Relaxed structures: amorphous Hf oxynitride with 33% N

A learned potential made each cell by melting and quenching, and DFT then relaxed it at 0 K.

A cell of the glass, with its volume free (Hf36N20O42), relaxed in r2SCAN+rVV10:
98
Lattice="10.6573 0 0 0 10.6573 0 0 0 10.6573" pbc="T T T"
O 10.163 6.227 0.194
N 3.721 10.352 0.243
O 1.248 3.832 0.321
O 6.488 2.292 0.368
O 1.369 8.7 0.351
O 8.693 0.448 0.5
O 7.667 5.243 0.549
Hf 5.208 8.893 0.46
Hf 10.561 10.212 0.495
N 4.705 4.977 0.848
O 6.467 7.283 0.846
Hf 4.776 1.346 1.277
Hf 8.186 3.046 1.452
Hf 8.579 7.092 1.47
O 3.193 2.763 1.599
O 6.101 10.375 1.56
Hf 1.272 2.006 1.736
Hf 0.42 5.054 1.902
O 9.306 8.907 1.858
Hf 2.465 9.545 1.901
O 3.967 8.096 2.125
N 0.742 0.109 2.301
N 10.267 3.19 2.327
Hf 5.994 5.737 2.306
Hf 7.905 10.386 2.451
O 3.589 0.315 2.771
N 2.176 5.285 2.945
N 9.813 6.351 2.896
N 7.27 4.273 2.987
N 8.062 1.626 3.07
N 7.293 7.142 3.234
O 1.495 8.222 3.19
O 5.096 2.215 3.252
Hf 3.369 3.65 3.461
O 1.801 2.539 3.788
Hf 2.954 6.977 3.762
O 4.842 6.108 3.958
Hf 10.309 8.326 4.041
O 6.388 9.763 4.027
O 8.872 9.724 4.243
Hf 6.802 2.699 4.32
Hf 10.376 2.482 4.406
Hf 8.45 5.587 4.402
Hf 4.588 0.229 4.475
Hf 5.963 7.811 4.706
O 4.06 8.864 4.896
N 10.006 4.282 5.075
O 4.045 3.5 5.354
O 6.073 1.161 5.528
O 0.688 9.498 5.536
N 9.759 7.019 5.553
O 3.114 0.542 5.721
N 8.998 1.494 5.719
O 2.324 7.068 5.69
Hf 7.668 10.545 5.661
O 7.21 6.557 5.787
N 7.284 3.964 5.878
O 0.888 1.992 6.109
O 6.641 8.852 6.417
Hf 2.515 9.164 6.432
Hf 0.194 5.385 6.514
Hf 2.837 2.511 6.606
Hf 10.562 0.307 6.798
O 2.069 4.665 6.786
O 4.824 6.848 6.811
Hf 6.23 5.232 7.102
Hf 8.547 7.703 7.108
Hf 8.472 2.865 7.231
N 8.865 9.741 7.236
Hf 3.114 6.105 7.709
O 4.308 1.693 7.797
O 3.942 9.656 7.894
O 1.566 10.542 7.859
N 9.992 4.104 7.955
O 1.938 7.842 8.002
O 7.215 1.374 8.135
Hf 5.523 8.498 8.107
O 10.015 6.654 8.187
O 9.768 1.342 8.458
N 7.242 6.659 8.453
O 2.162 2.749 8.589
N 4.56 4.678 8.603
N 7.154 4.062 8.653
Hf 5.785 2.536 8.998
Hf 2.969 0.636 9.176
Hf 8.221 10.486 9.153
Hf 8.849 5.193 9.343
Hf 0.296 2.733 9.39
N 6.499 9.532 9.538
O 2.135 5.839 9.554
O 4.641 7.428 9.605
Hf 0.73 7.463 9.568
O 9.776 8.97 9.658
Hf 5.896 5.786 10.009
O 4.109 2.204 10.168
Hf 3.212 4.14 10.343
N 1.111 1.09 10.435
O 9.308 3.438 10.428

A cell of the glass, with its volume free (Hf38N22O43), relaxed in r2SCAN+rVV10:
103
Lattice="10.9081 0 0 0 10.9081 0 0 0 10.9081" pbc="T T T"
Hf 2.445 4.25 0.077
O 1.041 8.047 0.145
Hf 0.042 9.918 0.191
Hf 4.995 10.764 0.22
Hf 8.069 0.992 0.259
O 9.118 2.824 0.444
N 8.859 8.515 0.422
N 5.076 7.044 0.515
O 0.587 3.621 0.573
Hf 5.428 3.441 0.686
Hf 8.427 6.584 0.728
N 6.181 1.552 1.065
O 0.666 0.943 1.342
N 3.556 3.058 1.312
O 9.19 10.702 1.545
O 6.23 9.862 1.668
N 3.735 0.155 2.016
O 2.018 5.505 1.95
N 9.883 5.904 2.004
O 5.767 4.835 2.058
O 3.04 7.929 2.077
Hf 10.065 3.68 2.157
Hf 0.78 7.09 2.23
Hf 2.39 1.766 2.344
O 0.855 9.347 2.301
Hf 7.961 9.165 2.397
Hf 5.19 6.924 2.513
N 7.385 7.167 2.549
O 9.499 1.852 2.875
Hf 5.712 0.513 3.001
Hf 10.585 0.021 3.118
O 0.862 3.283 3.124
Hf 2.939 9.535 3.392
N 8.354 4.102 3.566
O 4.883 8.592 3.733
O 9.586 9.129 3.696
Hf 6.229 4.254 3.891
O 4.151 5.586 3.876
Hf 8.727 6.088 3.882
O 1.564 0.47 3.958
N 6.19 2.228 3.995
Hf 2.056 4.793 3.973
O 3.034 2.757 4.132
N 0.624 6.38 4.123
N 7.293 10.582 4.175
Hf 8.245 1.933 4.431
O 4.437 0.035 4.665
O 9.863 0.614 4.965
N 6.678 5.87 5.081
O 2.25 8.653 5.052
Hf 5.803 9.351 5.406
Hf 4.406 1.969 5.465
Hf 1.249 1.796 5.628
O 0.633 3.695 5.654
Hf 8.954 9.728 5.653
O 5.144 3.867 5.769
O 2.548 5.722 5.886
Hf 4.54 5.833 5.926
O 9.262 6.024 5.854
Hf 1.087 7.276 5.913
N 7.518 8.375 5.884
N 8.573 2.82 6.302
O 4.691 7.785 6.359
O 10.627 8.821 6.385
O 5.931 1.722 6.78
N 2.892 2.008 6.763
Hf 7.52 6.604 6.812
Hf 10.123 4.368 6.878
N 0.317 0.881 7.198
Hf 6.822 3.491 7.235
O 5.328 10.009 7.323
O 0.28 5.987 7.534
O 2.656 10.348 7.507
O 5.823 5.44 7.625
N 8.201 10.582 7.555
Hf 9.356 1.407 7.839
O 8.269 4.922 7.926
Hf 3.797 8.759 7.927
Hf 0.726 9.934 7.945
O 1.791 8.036 7.991
Hf 6.39 0.529 8.324
Hf 2.791 1.173 8.619
N 10.286 3.183 8.685
O 7.24 7.483 8.875
N 7.401 2.435 8.993
O 4.079 7.09 8.98
O 10.38 8.754 9.158
Hf 0.426 6.874 9.315
Hf 8.296 9.174 9.369
O 4.616 1.052 9.454
O 2.063 2.761 9.617
Hf 8.722 4.022 9.709
Hf 5.675 6.117 9.654
N 1.334 0.032 9.807
N 9.638 0.456 9.859
O 3.852 9.4 10.019
O 4.522 4.435 10.079
O 9.747 5.873 10.09
O 2.081 6.033 10.117
N 6.877 10.465 10.103
Hf 0.264 1.961 10.283
O 7.182 5.081 10.722
Hf 3.219 7.682 10.882

A cell of the glass, with its volume free (Hf36N20O42), relaxed in r2SCAN+rVV10:
98
Lattice="10.7078 0 0 0 10.7078 0 0 0 10.7078" pbc="T T T"
O 6.015 0.815 0.071
O 0.541 10.65 0.114
O 8.456 10.612 0.199
Hf 1.88 1.887 0.443
Hf 6.817 7.348 0.454
Hf 9.772 9.086 0.455
Hf 4.018 4.624 0.724
Hf 4.42 10.486 0.994
O 2.817 6.194 1.25
Hf 9.2 1.328 1.464
O 8.596 7.675 1.537
O 0.515 7.793 1.545
O 2.589 0.377 1.681
N 0.399 2.046 1.936
O 2.826 3.263 1.921
N 9.941 4.634 1.94
O 5.794 6.961 2.109
O 3.847 8.858 2.204
O 9.95 10.247 2.33
O 5.082 4.101 2.403
O 4.965 1.172 2.575
Hf 1.049 3.922 2.784
Hf 9.691 6.475 2.819
N 7.998 2.037 2.896
Hf 2.4 7.383 2.933
Hf 1.07 0.219 2.956
O 7.792 5.333 3.02
O 6.603 9.682 2.98
N 0.988 5.991 3.481
Hf 5.92 5.557 3.559
Hf 4.133 2.681 3.747
Hf 5.163 8.513 3.655
Hf 6.672 0.773 3.757
Hf 8.755 3.696 3.806
O 1.707 9.099 3.81
O 3.961 6.652 3.973
O 2.408 1.481 4.128
N 0.039 3.526 4.551
O 2.62 3.926 4.671
O 9.433 6.008 4.834
O 6.423 7.232 4.755
O 0.481 0.365 5.037
O 5.104 4.353 4.991
N 5.389 1.636 5.235
N 4.246 9.478 5.219
Hf 0.55 5.417 5.374
O 7.846 0.643 5.528
N 7.84 3.737 5.567
Hf 1.264 2.272 5.732
Hf 2.161 9.801 5.699
O 2.187 6.55 5.978
Hf 3.651 5.12 6.087
O 0.324 8.765 6.288
Hf 9.634 10.536 6.299
Hf 6.943 2.204 6.6
Hf 6.48 7.828 6.608
Hf 4.681 0.211 6.658
O 10.085 1.934 6.723
O 8.234 8.946 6.659
N 2.725 0.994 6.905
O 1.678 4.051 6.926
Hf 8.633 4.817 7.089
O 10.42 6.189 7.317
O 4.862 6.68 7.337
Hf 1.413 7.536 7.56
O 4.299 4.134 7.717
N 7.558 6.468 7.658
N 2.758 9.055 7.667
O 5.681 9.315 7.863
N 5.349 1.546 8.123
N 7.234 3.723 8.142
Hf 9.242 7.953 8.104
N 10.251 10.458 8.192
O 7.812 1.026 8.344
Hf 3.475 2.29 8.52
O 9.889 3.958 8.614
Hf 5.905 5.229 8.617
Hf 9.828 1.758 8.749
Hf 1.223 4.347 8.91
O 2.364 6.259 8.88
N 1.136 2.019 9.111
Hf 4.258 8.126 9.083
Hf 1.471 10.294 9.077
N 0.302 8.234 9.328
Hf 6.966 10.089 9.525
Hf 6.719 2.383 9.712
N 8.183 8.409 9.731
O 3.306 0.72 10.006
N 2.746 3.64 10.125
O 5.004 6.405 10.086
O 5.436 3.82 10.201
O 0.29 5.475 10.332
O 2.785 8.735 10.314
O 7.529 5.584 10.393
N 8.705 2.578 10.531
N 5.535 8.97 10.529
Hf 1.511 7.121 10.624
Hf 9.189 4.547 10.699

A cell of the glass, with its volume free (Hf38N22O43), relaxed in r2SCAN+rVV10:
103
Lattice="10.8273 0 0 0 10.8273 0 0 0 10.8273" pbc="T T T"
O 2.858 6.157 0.144
N 10.803 8.484 0.355
N 9.621 3.283 0.531
N 4.13 3.561 0.514
O 5.429 9.085 0.522
Hf 5.696 2.215 0.575
O 0.03 5.84 0.595
O 1.451 3.612 0.74
Hf 1.27 10.044 0.847
N 8.04 6.133 0.856
N 5.268 6.279 0.857
N 8.107 8.795 0.878
Hf 9.795 1.28 0.982
Hf 3.886 7.829 1.33
O 2.383 0.886 1.457
O 6.745 3.81 1.569
Hf 9.475 7.341 1.693
N 7.882 1.203 1.821
O 5.216 0.739 1.932
Hf 6.861 10.234 1.85
Hf 10.736 4.407 2.047
Hf 3.283 4.728 2.045
O 10.65 10.671 2.32
Hf 6.699 5.842 2.492
O 2.697 6.751 2.575
O 3.516 9.44 2.757
O 10.683 2.415 3.008
O 8.904 4.515 2.996
Hf 3.522 0.688 3.054
Hf 7.899 2.729 3.125
O 5.512 7.504 3.112
O 1.594 4.575 3.343
O 10.707 6.393 3.34
O 3.231 2.727 3.354
N 8.28 7.317 3.415
N 4.629 4.939 3.584
N 6.76 10.042 3.86
O 6.12 2.375 3.98
Hf 10.422 0.526 4.275
O 1.735 0.809 4.324
Hf 1.777 6.505 4.348
Hf 4.812 9.026 4.314
O 7.067 5.343 4.509
Hf 1.306 2.961 4.597
Hf 9.071 5.802 4.74
N 8.625 1.664 4.777
Hf 4.531 3.239 4.915
Hf 8.046 8.707 4.88
N 4.364 0.145 5.026
Hf 5.246 6.184 5.078
O 9.834 9.652 5.089
N 3.64 7.551 5.182
O 10.476 4.248 5.324
Hf 6.668 0.916 5.423
O 1.075 7.754 5.728
O 6.203 7.986 5.747
O 0.159 1.759 5.965
N 2.736 2.76 6.086
O 2.241 5.478 6.074
N 8.996 7.277 6.248
Hf 2.812 0.664 6.273
Hf 9.34 2.885 6.43
O 5.013 4.686 6.367
O 5.37 2.158 6.483
O 7.407 10.192 6.519
O 1.162 10.338 6.683
O 8.092 4.555 6.821
Hf 10.616 8.694 6.976
Hf 2.801 7.433 7.078
O 7.624 2.004 7.15
Hf 2.682 4.246 7.649
Hf 6.286 8.976 7.653
Hf 6.266 3.582 7.821
O 4.272 8.72 7.916
Hf 8.436 6.303 8.054
N 9.728 10.288 8.182
O 2.815 0.407 8.332
Hf 0.479 0.758 8.293
O 3.606 6.073 8.322
O 1.452 8.217 8.313
O 10.041 2.444 8.362
O 4.338 3.614 8.65
O 10.037 7.464 8.748
Hf 7.746 0.809 8.782
O 1.197 5.317 8.835
O 1.7 2.796 8.884
N 7.528 8.021 8.924
N 6.067 10.546 8.905
O 9.292 4.899 9.223
N 6.556 5.371 9.16
Hf 4.072 10.116 9.515
N 6.91 2.567 9.712
Hf 0.11 3.888 9.771
Hf 9.278 9.092 9.882
Hf 4.531 5.239 9.993
Hf 1.219 7.138 10.082
O 8.733 0.25 10.433
N 0.66 0.69 10.396
O 4.286 1.098 10.395
Hf 7.898 4.319 10.608
Hf 2.579 2.128 10.653
N 2.73 8.896 10.729
Hf 6.75 7.526 10.761

A cell of the glass, with its volume free (Hf36N20O42), relaxed in r2SCAN+rVV10:
98
Lattice="10.6982 0 0 0 10.6982 0 0 0 10.6982" pbc="T T T"
Hf 1.471 8.567 0.037
O 4.921 1.073 0.197
O 3.276 3.199 0.212
N 9.654 3.332 0.25
O 7.718 1.215 0.522
Hf 4.736 7.609 0.49
Hf 1.133 2.274 0.666
Hf 2.798 5.068 0.782
O 6.502 6.552 0.758
N 5.629 9.365 0.848
Hf 9.286 10.616 0.971
Hf 10.419 5.142 1.137
O 1.441 6.74 1.185
Hf 8.027 7.648 1.445
O 3.064 8.802 1.369
O 0.269 9.449 1.409
O 2.286 0.738 1.489
Hf 4.197 10.624 1.69
N 1.397 3.955 1.877
Hf 8.466 2.755 1.978
N 10.295 1.451 2.11
N 4.025 6.284 2.114
O 9.732 6.925 2.098
O 8.111 9.457 2.437
O 6.634 3.346 2.457
N 9.543 4.329 2.883
Hf 2.34 7.413 2.97
Hf 0.934 10.685 3.006
O 5.243 0.788 3.19
O 7.427 6.815 3.284
Hf 0.488 3.207 3.584
N 5.076 8.679 3.637
Hf 5.42 6.554 3.745
O 7.764 1.236 3.751
Hf 6.704 10.019 3.767
O 1.736 1.573 3.948
Hf 9.387 6.203 3.963
N 2.033 9.238 3.994
Hf 6.109 2.475 4.155
N 0.728 6.79 4.229
O 10.208 10.318 4.427
O 3.493 6.89 4.717
O 5.723 4.706 4.75
O 1.711 4.104 4.886
O 9.916 2.375 5.034
Hf 3.696 9.006 5.164
N 4.477 2.409 5.497
O 8.79 4.829 5.472
Hf 0.21 8.721 5.483
O 7.679 9.769 5.521
O 9.268 7.449 5.623
Hf 2.527 1.974 5.703
Hf 8.873 0.762 5.788
Hf 1.844 5.93 5.803
O 6.476 7.281 5.792
O 5.312 10.266 5.803
O 6.935 1.857 6.085
N 2.798 0.165 6.636
Hf 4.924 4.199 6.57
Hf 7.825 6.106 6.65
O 1.862 8.125 6.633
Hf 10.013 3.596 6.684
Hf 6.332 8.931 6.95
O 4.362 8.15 7.026
N 1.18 2.632 7.077
N 10.23 10.006 7.06
Hf 5.27 1.229 7.157
N 3.32 5.24 7.159
N 0.538 5.278 7.231
N 9.318 1.912 7.628
N 6.149 5.361 7.767
Hf 3.016 9.456 8.037
Hf 0.502 0.888 8.164
N 4.193 2.824 8.154
O 8.441 7.206 8.223
O 7.47 9.936 8.247
O 8.804 4.565 8.308
Hf 2.147 3.832 8.445
Hf 4.393 6.539 8.351
O 4.934 10.226 8.48
Hf 9.308 9.213 8.735
O 6.503 1.653 8.896
Hf 10.361 5.943 8.897
O 5.921 7.589 9.231
O 0.099 7.88 9.395
O 1.708 10.079 9.378
O 1.52 2.098 9.464
Hf 8.471 2.447 9.462
Hf 7.154 5.768 9.646
O 3.209 7.828 9.616
N 9.858 0.347 9.755
Hf 5.069 2.909 10.002
N 1.177 5.008 9.963
Hf 6.418 10.487 10.039
O 4.387 5.422 10.083
O 6.9 3.845 10.203
O 8.952 6.123 10.588
O 8.229 9.089 10.602

A cell of the glass, with its volume free (Hf38N22O43), relaxed in r2SCAN+rVV10:
103
Lattice="10.9101 0 0 0 10.9101 0 0 0 10.9101" pbc="T T T"
O 1.23 5.116 0.069
Hf 4.597 8.211 0.108
Hf 9.478 2.31 0.217
Hf 7.241 4.628 0.153
O 9.481 8.193 0.531
N 2.898 1.649 0.649
N 6.602 9.055 0.764
O 9.006 0.388 0.875
O 6.035 0.965 0.926
Hf 0.336 6.866 0.901
Hf 10.569 10.005 0.985
Hf 1.88 3.437 1.177
N 5.717 3.692 1.296
N 8.226 3.401 1.492
O 6.945 6.097 1.607
O 4.299 6.946 1.745
N 3.821 9.607 1.702
O 10.782 3.254 1.961
O 9.674 6.073 1.976
Hf 7.901 7.915 1.96
N 0.723 8.588 2.149
O 0.515 0.459 2.23
Hf 2.619 0.371 2.309
Hf 5.681 10.19 2.283
O 1.569 6.125 2.364
Hf 6.807 2.313 2.522
Hf 5.144 5.358 2.506
O 3.413 4.312 2.56
Hf 2.664 8.007 2.613
O 1.932 2.342 3.024
Hf 9.294 4.402 2.987
O 9.085 9.285 3.067
O 6.434 8.569 3.361
O 4.125 1.072 3.492
N 6.625 0.523 3.635
O 8.814 2.068 3.607
Hf 10.876 1.938 3.687
O 2.285 9.869 3.903
Hf 3.493 2.999 4.112
Hf 10.878 8.903 4.117
N 5.723 3.269 4.177
Hf 1.028 5.79 4.263
O 5.534 6.263 4.28
O 8.194 5.256 4.5
Hf 8.344 0.022 4.557
N 10.682 4.068 4.574
O 10.317 7.025 4.594
O 10.418 0.046 4.684
N 2.454 7.339 4.654
O 2.505 4.5 5.16
Hf 5.625 1.277 5.351
O 1.08 1.845 5.371
Hf 6.425 4.84 5.431
Hf 6.104 8.167 5.396
Hf 2.86 9.192 5.738
N 7.752 9.335 5.782
O 4.745 10.387 5.929
O 3.695 2.333 6.029
O 0.818 9.178 5.971
N 7.639 1.152 6.241
Hf 9.499 5.56 6.202
O 0.793 5.768 6.372
O 4.3 7.877 6.403
Hf 1.067 3.562 6.507
Hf 2.975 6.156 6.542
Hf 0.661 0.255 6.628
O 6.788 6.767 6.574
N 4.758 5.022 6.881
N 7.648 4.432 7.111
O 5.548 1.814 7.4
O 10.268 4.028 7.497
O 9.316 7.048 7.484
Hf 8.059 10.36 7.486
O 9.961 0.04 7.572
N 2.453 10.286 7.592
O 1.241 1.888 7.841
Hf 4.069 3.323 7.797
Hf 7.386 2.557 7.968
Hf 4.497 10.881 8.044
N 2.288 4.445 8.142
O 2.408 7.194 8.195
Hf 6.247 5.663 8.257
N 6.333 10.408 8.705
O 3.767 1.602 9.102
Hf 2.069 8.94 9.245
N 5.917 3.75 9.297
Hf 9.045 7.54 9.341
Hf 0.028 4.447 9.371
O 8.68 9.488 9.351
N 8.184 1.645 9.605
O 3.934 9.568 9.641
Hf 1.745 1.216 9.727
O 4.806 6.565 9.717
Hf 2.869 5.847 9.804
O 7.511 6.354 9.773
O 10.748 6.587 9.753
O 9.129 4.211 10.139
N 0.895 10.321 10.302
N 0.506 2.675 10.39
Hf 7.386 10.764 10.405
O 3.453 4.086 10.71
Hf 4.741 2.532 10.847
N 2.423 7.618 10.898
